Relaxed structures from a DFT study of perovskite LaAlO3; (110) film at 0% biaxial strain

They can include metastable forms, forms that only their symmetry keeps from distorting, and reference structures, such as a clean host or a free molecule. Many lattices were held, and may come from another functional. Learned potentials proposed many of the starting structures, and made any amorphous part.

A crystal, started in the perovskite structure (LaAlO3), loosely relaxed in PBEsol while clamped as a (110) film:
{"group": "C2/c", "cell": {"a": 9.257, "b": 5.352, "c": 5.345, "beta": 125.26}, "sites": [["Al", "4d", 0.25, 0.25, 0.5], ["La", "4e", 0, 0.2498, 0.75], ["O", "4e", 0, 0.2137, 0.25], ["O", "8f", 0.2319, 0.4813, 0.7506]]}

A crystal, started in the perovskite structure (LaAlO3), loosely relaxed in PBEsol while clamped as a (110) film:
{"group": "C2/m", "cell": {"a": 7.567, "b": 7.559, "c": 5.345, "beta": 134.93}, "sites": [["Al", "4e", 0.25, 0.25, 0], ["La", "4i", 0.2483, 0.5, 0.4983], ["O", "4g", 0, 0.2731, 0], ["O", "4h", 0, 0.2729, 0.5], ["O", "4i", 0.2056, 0, 0.9558]]}

A crystal, started in the perovskite structure (LaAlO3), relaxed in PBEsol while clamped as a (110) film:
{"group": "C2/c", "cell": {"a": 9.232, "b": 5.345, "c": 5.337, "beta": 125.04}, "sites": [["Al", "4d", 0.25, 0.25, 0.5], ["La", "4e", 0, 0.2503, 0.75], ["O", "4e", 0, 0.2837, 0.25], ["O", "8f", 0.2333, 0.0207, 0.2126]]}

A crystal, started in the perovskite structure (LaAlO3), relaxed in r2SCAN+rVV10 while clamped as a (110) film:
{"group": "C2/c", "cell": {"a": 9.247, "b": 5.347, "c": 5.343, "beta": 125.14}, "sites": [["Al", "4d", 0.25, 0.25, 0.5], ["La", "4e", 0, 0.25, 0.75], ["O", "4e", 0, 0.2773, 0.25], ["O", "8f", 0.2364, 0.0144, 0.222]]}

A crystal, started in the perovskite structure (LaAlO3), relaxed in LDA while clamped as a (110) film:
{"group": "C2/c", "cell": {"a": 9.159, "b": 5.301, "c": 5.295, "beta": 125.07}, "sites": [["Al", "4d", 0.25, 0.25, 0.5], ["La", "4e", 0, 0.2503, 0.75], ["O", "4e", 0, 0.2793, 0.25], ["O", "8f", 0.2355, 0.0191, 0.2164]]}
